Relaxed structures: C2/c SrGa4O7(100) on Fm-3m CaSe(100)

2 cells of SrGa4O7(100) on 6 of CaSe(100), with [001] along [001]; the film is strained by +3.8% and −3.6% in the plane and +0.3% along its normal. The learned potential PET-MAD placed the film on the substrate, for up to three pairs of terminations. DFT then relaxed up to 6 Å on each side of the interface, with the rest of the substrate held and the rest of the film rigid, and the same atoms of each slab alone.

The interface (42 Ca, 48 Ga, 84 O, 42 Se and 12 Sr atoms), relaxed in r2SCAN+rVV10:
228
Lattice="4.1864 4.1864 0 -12.5591 12.5591 0 0 0 51.2" pbc="T T F"
Se -2.093 2.092 6.554
Se 2.093 2.092 6.554
Se -6.279 6.279 6.554
Se -2.093 6.279 6.554
Se -10.466 10.465 6.554
Se -6.279 10.465 6.554
Ca 0.001 -0.001 6.666
Ca -4.186 4.185 6.666
Ca 0.001 4.185 6.666
Ca -8.372 8.372 6.666
Ca -4.186 8.372 6.666
Ca -8.372 12.558 6.666
Ca -2.093 2.093 9.52
Ca 2.094 2.093 9.52
Ca -6.279 6.279 9.52
Ca -2.093 6.279 9.52
Ca -10.465 10.466 9.52
Ca -6.279 10.466 9.52
Se -0.002 4.186 9.561
Se 4.185 4.186 9.561
Se -4.188 8.372 9.561
Se -0.002 8.372 9.561
Se -8.374 12.559 9.561
Se -4.188 12.559 9.561
Ca 0 0 12.499
Se -2.093 2.093 12.499
Se 2.093 2.093 12.499
Ca -4.186 4.186 12.499
Ca 0 4.186 12.499
Se -6.28 6.28 12.499
Se -2.093 6.279 12.499
Ca -8.373 8.373 12.499
Ca -4.186 8.373 12.499
Se -10.466 10.466 12.499
Se -6.279 10.466 12.499
Ca -8.373 12.559 12.499
Se 0 0 15.459
Ca -2.093 2.093 15.459
Ca 2.093 2.093 15.459
Se -4.186 4.186 15.459
Se 0 4.186 15.459
Ca -6.279 6.28 15.459
Ca -2.093 6.279 15.459
Se -8.373 8.373 15.459
Se -4.186 8.373 15.459
Ca -10.466 10.466 15.459
Ca -6.279 10.466 15.459
Se -8.373 12.559 15.459
Ca 0 0 18.419
Se -2.093 2.093 18.419
Se 2.093 2.093 18.419
Ca -4.186 4.186 18.419
Ca 0 4.186 18.419
Se -6.28 6.28 18.419
Se -2.093 6.279 18.419
Ca -8.373 8.373 18.419
Ca -4.186 8.373 18.419
Se -10.466 10.466 18.419
Se -6.279 10.466 18.419
Ca -8.373 12.559 18.419
Se 0.042 4.161 21.31
Ca -2.022 6.203 21.311
Ca -2.096 10.448 21.336
Ca -10.476 10.486 21.312
Ca -6.303 10.475 21.331
Se -0.018 0.033 21.411
Ca -2.1 2.119 21.424
Ca 2.075 2.128 21.378
Se -4.22 8.387 21.373
Se -8.35 12.55 21.413
Se -4.162 12.522 21.368
Se -0.037 8.399 21.473
Se -2.065 6.205 24.062
Se -10.464 10.517 24.08
Ca -4.042 8.136 24.264
Ca -12.45 12.45 24.308
Ca -4.392 12.697 24.262
Se -1.961 2.051 24.633
Se 2.084 2.131 24.574
Ca -0.082 8.418 24.693
Se -6.088 10.2 24.836
Se -2.326 10.621 24.862
Ca -8.223 12.488 24.956
Ca -0.528 5.038 26.181
O -3.97 7.825 26.523
O -4.766 12.778 26.477
O -1.029 7.476 26.739
O -9.091 11.45 26.82
Ga -1.447 1.625 26.907
Ga 1.724 2.64 26.859
Ga -7.521 7.568 26.881
Ga -5.03 9.272 26.87
O -7.57 13.763 26.857
O -2.752 5.008 26.953
Ga -5.813 14.12 27.272
Ga -2.682 6.859 27.363
O -0.151 2.957 27.463
O 2.902 4.015 27.492
O 1.096 6.046 27.62
Ga 0.517 7.769 27.698
Ga -9 13.012 27.751
O -6.393 8.606 27.903
O -3.949 10.353 27.9
O -10.631 13.775 27.876
O -9.945 10.053 29.228
O -2.476 6.802 29.268
Ga -0.128 2.99 29.436
Ga 3.046 3.953 29.426
O -3.767 3.919 29.471
O -8.583 12.904 29.516
Ga -6.591 9.024 29.711
Ga -3.481 10.108 29.693
O -0.987 1.505 30.067
O -0.87 4.517 30.099
O 1.538 3.21 30.178
Ga -2.547 5.129 30.205
O -1.847 9.572 30.198
Ga -8.832 11.224 30.235
Ga -7.381 14.136 30.208
O -8.037 15.808 30.191
Ga -1.249 7.888 30.257
O -7.144 10.617 30.286
O -7.564 7.638 30.38
O -4.847 9.104 30.355
O -3.402 5.344 31.787
Sr 0.898 5.252 31.793
O -0.84 7.022 31.791
Sr -5.137 7.118 31.787
Sr -5.381 11.531 31.793
O -9.682 11.624 31.787
O -7.12 13.301 31.791
Sr -11.416 13.398 31.787
O 0.621 3.243 33.317
O 3.333 4.736 33.319
O -3.373 7.996 33.331
O -5.658 9.522 33.317
O -2.946 11.015 33.319
O -9.653 14.276 33.331
O -2.411 2.834 33.351
Ga -3.073 4.5 33.359
Ga -1.709 7.332 33.355
O -8.691 9.114 33.351
Ga -9.352 10.779 33.359
Ga -7.989 13.612 33.355
Ga -0.806 2.289 33.986
Ga 2.364 3.316 33.98
Ga -7.085 8.568 33.986
Ga -3.916 9.596 33.98
O -1.854 5.667 34.234
O -0.549 8.541 34.244
O -8.134 11.947 34.234
O -6.829 14.82 34.244
O -0.584 2.223 35.845
O 2.297 3.534 35.836
O -6.863 8.502 35.845
O -3.983 9.813 35.836
Ga -1.631 5.601 36.093
Ga -0.615 8.762 36.099
Ga -7.911 11.881 36.093
Ga -6.895 15.041 36.099
Ga 0.633 3.391 36.719
Ga 3.456 4.742 36.724
O -0.024 5.058 36.726
O -5.345 6.175 36.748
Ga -5.646 9.67 36.719
Ga -2.823 11.021 36.724
O -6.304 11.338 36.726
O -11.624 12.454 36.748
O -3.059 4.648 36.76
O -1.585 7.341 36.76
O -9.339 10.927 36.76
O -7.864 13.621 36.76
O 0.962 2.545 38.291
O 2.587 5.054 38.286
Sr 0.852 6.828 38.287
Sr -3.579 7.054 38.292
O -5.317 8.824 38.291
O -3.693 11.333 38.286
Sr -5.427 13.107 38.287
Sr -9.858 13.334 38.292
Ga 0.138 2.971 39.818
O -1.535 3.55 39.779
Ga 3.032 4.25 39.821
O -3.856 5.045 39.816
O -1.144 6.538 39.818
O -2.67 8.853 39.827
Ga -6.142 9.25 39.818
O -7.814 9.83 39.779
Ga -3.248 10.529 39.821
O -10.135 11.325 39.816
O -7.423 12.818 39.818
O -8.95 15.133 39.827
Ga -2.12 5.112 40.536
Ga -1.091 8.265 40.546
Ga -8.4 11.391 40.536
Ga -7.37 14.544 40.546
O 0.057 1.274 40.671
O 1.337 4.182 40.689
O -6.223 7.553 40.671
O -4.943 10.461 40.689
O -2.083 4.829 42.353
O -1.316 8.274 42.368
O -8.363 11.108 42.353
O -7.595 14.553 42.368
Ga 0.422 1.226 42.463
Ga 1.325 4.503 42.49
Ga -5.858 7.505 42.463
Ga -4.955 10.783 42.49
O -4.321 6.884 43.076
O -10.6 13.163 43.076
O 0.68 2.944 43.234
O 3.064 4.755 43.219
O 0.701 5.982 43.236
O -5.599 9.223 43.234
O -3.216 11.035 43.219
O -5.578 12.261 43.236
Ga -3.231 5.564 43.603
Ga -0.609 7.135 43.639
Ga -9.51 11.844 43.603
Ga -6.888 13.415 43.639
Sr -1.637 3.111 44.026
Sr -3.074 8.714 43.995
Sr -7.917 9.39 44.026
Sr -9.354 14.994 43.995
O -3.799 4.17 44.637
O -2.033 6.566 44.63
O -10.079 10.45 44.637
O -8.313 12.846 44.63

The strained slab of C2/c SrGa4O7(100) alone (48 Ga, 84 O and 12 Sr atoms), relaxed in r2SCAN+rVV10:
144
Lattice="4.1864 4.1864 0 -12.5591 12.5591 0 0 0 32" pbc="T T F"
O 0.851 6.257 7.072
O -5.429 12.537 7.072
O -4.197 7.11 7.311
O -10.476 13.389 7.311
O -2.38 4.847 7.45
O -8.659 11.127 7.45
Ga 2.369 5.613 7.52
Ga -3.911 11.893 7.52
O -1.377 8.027 7.564
O -7.655 14.306 7.565
Ga -2.475 6.612 7.741
Ga 0.404 7.95 7.706
Ga -8.754 12.892 7.741
Ga -5.875 14.23 7.706
Ga 1.494 2.277 8.035
O 2.534 3.871 8.031
Ga -4.785 8.557 8.035
O -3.746 10.151 8.031
O -0.379 2.42 8.065
O -6.658 8.7 8.065
O -3.653 3.672 9.695
O -2.46 6.652 9.716
O -9.933 9.952 9.696
O -8.739 12.932 9.716
Ga -0.51 2.785 9.912
Ga 2.962 3.747 9.87
Ga -6.79 9.065 9.912
Ga -3.317 10.027 9.87
O 1.416 2.609 10.053
O -4.864 8.889 10.053
Ga -2.6 4.99 10.503
O 2.836 5.466 10.54
Ga -1.165 7.759 10.465
Ga -8.88 11.27 10.503
O -3.443 11.746 10.54
Ga -7.444 14.039 10.465
O -0.899 4.311 10.704
O -1.843 9.45 10.659
O -7.178 10.591 10.704
O -8.123 15.729 10.659
Sr 0.9 5.247 12.108
O -3.4 5.34 12.102
O -0.838 7.017 12.106
Sr -5.135 7.113 12.103
Sr -5.379 11.526 12.108
O -9.68 11.619 12.102
O -7.118 13.296 12.106
Sr -11.414 13.393 12.103
O 0.623 3.237 13.632
O 3.335 4.731 13.634
O -3.371 7.991 13.646
O -5.656 9.517 13.632
O -2.944 11.01 13.634
O -9.65 14.271 13.646
O -2.409 2.829 13.667
Ga -3.071 4.495 13.675
Ga -1.707 7.327 13.67
O -8.689 9.109 13.667
Ga -9.35 10.774 13.675
Ga -7.986 13.607 13.67
Ga -0.804 2.284 14.301
Ga 2.366 3.311 14.295
Ga -7.083 8.563 14.301
Ga -3.914 9.591 14.295
O -1.852 5.662 14.549
O -8.132 11.942 14.549
O -0.547 8.536 14.559
O -6.826 14.816 14.559
O -0.582 2.218 16.16
O 2.299 3.529 16.151
O -6.861 8.497 16.16
O -3.981 9.809 16.151
Ga -1.629 5.596 16.408
Ga -0.613 8.757 16.415
Ga -7.909 11.876 16.408
Ga -6.893 15.037 16.415
Ga 0.635 3.386 17.034
Ga 3.459 4.737 17.039
O -0.022 5.053 17.041
Ga -5.644 9.665 17.034
Ga -2.821 11.016 17.039
O -6.302 11.333 17.041
O -3.057 4.643 17.075
O -5.342 6.17 17.063
O -1.582 7.336 17.075
O -9.337 10.922 17.075
O -11.622 12.449 17.063
O -7.862 13.616 17.075
O 0.964 2.54 18.606
O 2.589 5.049 18.602
Sr 0.854 6.823 18.602
Sr -3.577 7.05 18.608
O -5.315 8.819 18.606
O -3.691 11.328 18.602
Sr -5.425 13.102 18.602
Sr -9.856 13.329 18.608
Ga 0.14 2.966 20.134
O -1.532 3.545 20.095
Ga 3.034 4.245 20.136
O -3.853 5.04 20.132
O -1.142 6.533 20.134
O -2.668 8.848 20.142
Ga -6.14 9.245 20.134
O -7.812 9.825 20.095
Ga -3.246 10.524 20.136
O -10.133 11.32 20.132
O -7.421 12.813 20.134
O -8.948 15.127 20.142
Ga -2.118 5.107 20.851
Ga -1.089 8.26 20.862
Ga -8.398 11.386 20.851
Ga -7.368 14.539 20.862
O 0.059 1.269 20.986
O 1.339 4.177 21.005
O -6.221 7.548 20.986
O -4.941 10.456 21.005
O -2.081 4.824 22.669
O -1.314 8.268 22.684
O -8.361 11.103 22.669
O -7.593 14.548 22.684
Ga 0.424 1.221 22.778
Ga 1.327 4.498 22.805
Ga -5.855 7.5 22.778
Ga -4.952 10.778 22.805
O -4.318 6.879 23.391
O -10.598 13.158 23.391
O 0.682 2.939 23.55
O 3.066 4.75 23.535
O -5.597 9.219 23.55
O -3.213 11.03 23.535
O 0.704 5.977 23.552
O -5.576 12.256 23.552
Ga -3.229 5.559 23.919
Ga -9.508 11.839 23.919
Ga -0.607 7.13 23.954
Ga -6.886 13.41 23.954
Sr -1.635 3.106 24.341
Sr -3.072 8.709 24.311
Sr -7.915 9.386 24.341
Sr -9.352 14.989 24.311
O -2.031 6.561 24.945
O -8.31 12.841 24.945
O -3.797 4.165 24.952
O -10.077 10.445 24.952

The interface (42 Ca, 48 Ga, 84 O, 42 Se and 12 Sr atoms), relaxed in r2SCAN+rVV10:
228
Lattice="4.1864 4.1864 0 -12.5591 12.5591 0 0 0 51.84" pbc="T T F"
Se -2.093 2.092 6.511
Se 2.093 2.092 6.511
Se -6.279 6.279 6.511
Se -2.093 6.279 6.511
Se -10.466 10.465 6.511
Se -6.279 10.465 6.511
Ca 0.001 -0.001 6.623
Ca -4.186 4.185 6.623
Ca 0.001 4.185 6.623
Ca -8.372 8.372 6.623
Ca -4.186 8.372 6.623
Ca -8.372 12.558 6.623
Ca -2.093 2.093 9.477
Ca 2.094 2.093 9.477
Se -0.002 4.186 9.518
Se 4.185 4.186 9.518
Ca -6.279 6.279 9.477
Ca -2.093 6.279 9.477
Se -4.188 8.372 9.518
Se -0.002 8.372 9.518
Ca -10.465 10.466 9.477
Ca -6.279 10.466 9.477
Se -8.374 12.559 9.518
Se -4.188 12.559 9.518
Ca 0 0 12.456
Se -2.093 2.093 12.456
Se 2.093 2.093 12.456
Ca -4.186 4.186 12.456
Ca 0 4.186 12.456
Se -6.28 6.28 12.456
Se -2.093 6.279 12.456
Ca -8.373 8.373 12.456
Ca -4.186 8.373 12.456
Se -10.466 10.466 12.456
Se -6.279 10.466 12.456
Ca -8.373 12.559 12.456
Se 0 0 15.416
Ca -2.093 2.093 15.416
Ca 2.093 2.093 15.416
Se -4.186 4.186 15.416
Se 0 4.186 15.416
Ca -6.279 6.28 15.416
Ca -2.093 6.279 15.416
Se -8.373 8.373 15.416
Se -4.186 8.373 15.416
Ca -10.466 10.466 15.416
Ca -6.279 10.466 15.416
Se -8.373 12.559 15.416
Ca 0 0 18.376
Se -2.093 2.093 18.376
Se 2.093 2.093 18.376
Ca -4.186 4.186 18.376
Ca 0 4.186 18.376
Se -6.28 6.28 18.376
Se -2.093 6.279 18.376
Ca -8.373 8.373 18.376
Ca -4.186 8.373 18.376
Se -10.466 10.466 18.376
Se -6.279 10.466 18.376
Ca -8.373 12.559 18.376
Ca -2.056 2.132 21.326
Se 0.046 4.219 21.268
Ca -2.079 6.258 21.329
Se -4.262 8.355 21.261
Se -0.021 8.385 21.34
Ca -2.151 10.419 21.309
Se -12.509 12.589 21.276
Ca -10.399 14.671 21.319
Ca -10.447 10.473 21.402
Ca -6.337 10.484 21.353
Se -4.2 12.533 21.369
Se -8.338 12.552 21.43
Ca -4.294 8.161 24.028
Ca -12.435 12.661 24.097
Se -1.963 2.165 24.225
Ca -0.009 4.336 24.206
Se -2.172 6.328 24.3
Ca 0.022 8.325 24.272
Se -2.217 10.351 24.297
Ca -4.3 12.592 24.32
Se -10.343 14.719 24.281
Se -10.456 10.532 24.367
Se -6.253 10.285 24.731
Ca -8.327 12.578 24.796
O 0.345 4.731 26.291
O -4.55 12.343 26.57
Sr -3.745 9.975 26.966
Sr 2.075 3.329 27.051
O -7.802 12.478 27.237
Ga -6.092 12.088 27.598
O -7.974 15.298 27.722
Ga -0.253 5.418 27.766
O -1.456 9.149 27.776
O -0.728 0.974 27.912
O -3.981 7.773 27.877
Ga -7.66 8.985 27.91
O -10.328 13.708 28.032
O -1.797 5.93 28.423
O -6.875 7.432 28.399
Ga -11.733 12.683 28.445
Ga -8.541 13.717 28.369
Ga -5.24 6.613 28.465
Ga -2.24 7.658 28.49
O -6.379 10.318 28.482
Ga -1.347 2.426 28.679
O 0.993 6.612 28.715
O -0.004 3.712 28.761
O -5.175 13.245 28.808
O -4.92 6.499 30.312
O -11.579 12.712 30.33
O -8.554 13.91 30.288
O -2.207 7.928 30.372
Ga -6.16 10.067 30.415
Ga 0.17 3.652 30.602
Ga 0.845 6.805 30.56
Ga -5.164 13.212 30.636
O -1.383 2.534 30.73
O -4.58 9.448 31.066
Ga -10.274 13.835 31.106
O 1.709 2.997 31.224
Ga -3.888 7.796 31.183
O -7.574 9.149 31.178
Ga -1.085 9.138 31.236
O -6.076 11.736 31.232
Ga -7.521 15.233 31.194
O 0.153 5.32 31.365
O -10.003 10.534 31.381
O -3.678 4.112 31.456
Sr 2.528 4.916 32.756
Sr -1.903 5.143 32.762
O -3.641 6.913 32.76
O -2.017 9.422 32.756
Sr -3.752 11.196 32.756
Sr -8.183 11.422 32.762
O -9.921 13.192 32.76
O -8.297 15.701 32.756
O 0.105 1.608 34.3
O -2.18 3.134 34.286
O 0.532 4.627 34.288
O -1.026 6.912 34.321
Ga -4.51 7.223 34.324
O -6.174 7.887 34.3
Ga -1.688 8.577 34.329
O -8.459 9.413 34.286
O -5.747 10.906 34.288
O -7.306 13.191 34.321
Ga -10.79 13.503 34.324
Ga -7.967 14.857 34.329
Ga -0.437 3.207 34.949
Ga -6.717 9.487 34.949
Ga 0.579 6.366 34.955
Ga -5.7 12.646 34.955
O -4.655 5.558 35.203
O -3.35 8.432 35.213
O -10.935 11.838 35.203
O -9.63 14.712 35.213
O -0.504 3.425 36.805
O 0.801 6.3 36.814
O -6.784 9.705 36.805
O -5.478 12.58 36.814
Ga -4.432 5.492 37.062
Ga -3.416 8.653 37.069
Ga -10.712 11.772 37.062
Ga -9.696 14.932 37.069
Ga -2.168 3.282 37.688
O 2.32 3.973 37.717
Ga 0.655 4.633 37.693
O -2.825 4.949 37.695
O -4.386 7.232 37.729
O -1.674 8.725 37.729
Ga -8.448 9.561 37.688
O -3.959 10.252 37.717
Ga -5.624 10.912 37.693
O -9.105 11.229 37.695
O -10.665 13.512 37.729
O -7.954 15.005 37.729
Sr -0.1 0.666 39.262
O -1.839 2.436 39.26
O -0.215 4.945 39.255
Sr -1.949 6.719 39.256
Sr -6.38 6.946 39.262
O -8.118 8.715 39.26
O -6.494 11.225 39.255
Sr -8.228 12.998 39.256
O -0.09 7.767 40.368
O -6.37 14.046 40.368
Ga -2.697 2.866 40.788
O -4.025 6.502 40.808
Ga -8.976 9.145 40.788
O -2.534 9.072 40.823
O -10.305 12.782 40.808
O -8.813 15.351 40.823
Ga 0.094 4.173 40.87
Ga -6.185 10.452 40.87
O 0.728 2.496 41.056
O -5.551 8.775 41.056
Ga -4.92 4.979 41.279
Ga -11.2 11.259 41.279
Ga -3.934 8.17 41.611
Ga -10.214 14.45 41.611
O -1.596 4.075 41.733
O 1.156 5.477 41.707
O -7.876 10.355 41.733
O -5.124 11.757 41.707
O -0.617 8.942 43.088
O -6.896 15.221 43.088
O 3.224 4.413 43.519
Ga 1.591 5.245 43.496
O -3.056 10.693 43.519
Ga -4.688 11.525 43.496
Ga -1.484 4.189 43.628
O -3.672 7.898 43.568
Ga -7.763 10.468 43.628
O -9.952 14.178 43.568
Ga -2.242 9.161 44.014
Ga -8.522 15.441 44.014
O 0.31 4.114 44.081
O -5.969 10.394 44.081
Ga -3.839 5.967 44.209
Ga -10.118 12.246 44.209
O -2.083 2.599 44.319
O -8.363 8.878 44.319
O -2.123 5.675 44.392
O -8.403 11.954 44.392
Sr 0.198 1.876 44.87
Sr -6.081 8.155 44.87
O -5.317 5.845 45.319
O -11.596 12.125 45.319

The strained slab of C2/c SrGa4O7(100) alone (48 Ga, 84 O and 12 Sr atoms), relaxed in r2SCAN+rVV10:
144
Lattice="4.1864 4.1864 0 -12.5591 12.5591 0 0 0 32" pbc="T T F"
O 1.468 6.012 6.691
O -4.812 12.291 6.691
Sr 2.226 3.702 7.128
Sr -4.053 9.982 7.128
O -1.723 6.193 7.612
O -8.002 12.472 7.612
O -1.768 9.268 7.687
O -8.048 15.547 7.687
Ga -0.009 5.897 7.803
Ga -6.288 12.177 7.803
O -4.158 7.747 7.919
O -10.437 14.027 7.919
Ga -1.609 2.699 8.007
Ga -7.889 8.978 8.007
O -0.183 3.965 8.44
Ga -2.365 7.676 8.381
O -6.463 10.245 8.44
Ga -8.644 13.956 8.381
O -0.796 1.164 8.483
Ga -5.441 6.622 8.515
O -7.076 7.443 8.483
Ga -11.72 12.902 8.515
O 0.949 7.109 8.923
O -5.33 13.389 8.923
O -5.003 6.393 10.302
O -2.248 7.788 10.274
O -11.282 12.672 10.303
O -8.527 14.068 10.274
Ga 0.087 3.692 10.398
Ga -6.193 9.971 10.398
Ga 1.062 6.888 10.736
Ga -5.217 13.168 10.736
O 1.704 3.088 10.948
O -4.576 9.367 10.948
Ga -3.936 7.693 11.142
Ga -10.215 13.973 11.142
O -1.317 2.787 11.169
O 0.171 5.36 11.196
Ga -1.155 9.006 11.222
O -7.597 9.066 11.169
O -6.109 11.64 11.196
Ga -7.434 15.286 11.222
O -3.759 4.107 11.639
O -10.039 10.386 11.639
Sr 2.53 4.921 12.748
O -2.015 9.427 12.748
Sr -3.749 11.2 12.748
O -8.294 15.706 12.748
Sr -1.901 5.148 12.754
O -3.639 6.918 12.752
Sr -8.18 11.427 12.754
O -9.919 13.197 12.752
O 0.108 1.613 14.292
O -2.178 3.138 14.278
O 0.534 4.632 14.28
O -1.024 6.917 14.312
Ga -4.508 7.228 14.316
O -6.172 7.892 14.292
Ga -1.686 8.582 14.32
O -8.457 9.418 14.278
O -5.745 10.911 14.28
O -7.304 13.196 14.312
Ga -10.788 13.508 14.316
Ga -7.965 14.862 14.32
Ga -0.435 3.212 14.941
Ga 0.581 6.371 14.947
Ga -6.715 9.492 14.941
Ga -5.698 12.65 14.947
O -4.653 5.563 15.195
O -3.348 8.437 15.204
O -10.933 11.843 15.195
O -9.628 14.716 15.204
O -0.502 3.43 16.797
O 0.804 6.305 16.806
O -6.782 9.71 16.797
O -5.476 12.585 16.806
Ga -4.43 5.497 17.053
Ga -3.414 8.658 17.06
Ga -10.71 11.777 17.053
Ga -9.694 14.937 17.06
Ga -2.166 3.287 17.68
O 2.322 3.978 17.708
Ga 0.657 4.638 17.684
O -2.823 4.954 17.686
O -4.383 7.237 17.721
O -1.672 8.73 17.72
Ga -8.445 9.566 17.68
O -3.957 10.257 17.708
Ga -5.622 10.917 17.684
O -9.103 11.234 17.686
O -10.663 13.517 17.721
O -7.952 15.009 17.72
O -0.212 4.95 19.247
Sr -1.947 6.723 19.247
O -6.492 11.229 19.247
Sr -8.226 13.003 19.247
Sr -0.098 0.671 19.253
O -1.837 2.441 19.251
Sr -6.378 6.95 19.253
O -8.116 8.72 19.251
O -0.088 7.771 20.36
O -6.368 14.051 20.36
Ga -2.694 2.871 20.779
O -4.023 6.507 20.8
O -2.532 9.077 20.814
Ga -8.974 9.15 20.779
O -10.303 12.787 20.8
O -8.811 15.356 20.814
Ga 0.096 4.178 20.861
Ga -6.183 10.457 20.861
O 0.73 2.501 21.047
O -5.549 8.78 21.047
Ga -4.918 4.984 21.27
Ga -11.198 11.264 21.27
Ga -3.932 8.175 21.603
Ga -10.212 14.455 21.603
O -1.594 4.08 21.725
O 1.158 5.482 21.698
O -7.874 10.36 21.725
O -5.122 11.762 21.698
O -0.615 8.947 23.08
O -6.894 15.226 23.08
O 3.226 4.418 23.51
Ga 1.593 5.25 23.488
O -3.054 10.698 23.51
Ga -4.686 11.53 23.488
Ga -1.482 4.194 23.62
O -3.67 7.903 23.559
Ga -7.761 10.473 23.62
O -9.95 14.183 23.559
Ga -2.24 9.166 24.006
Ga -8.52 15.446 24.006
O 0.312 4.119 24.072
O -5.967 10.399 24.072
Ga -3.836 5.972 24.201
Ga -10.116 12.251 24.201
O -2.081 2.604 24.311
O -8.361 8.883 24.311
O -2.121 5.68 24.384
O -8.4 11.959 24.384
Sr 0.201 1.881 24.861
Sr -6.079 8.16 24.861
O -5.315 5.85 25.311
O -11.594 12.13 25.311
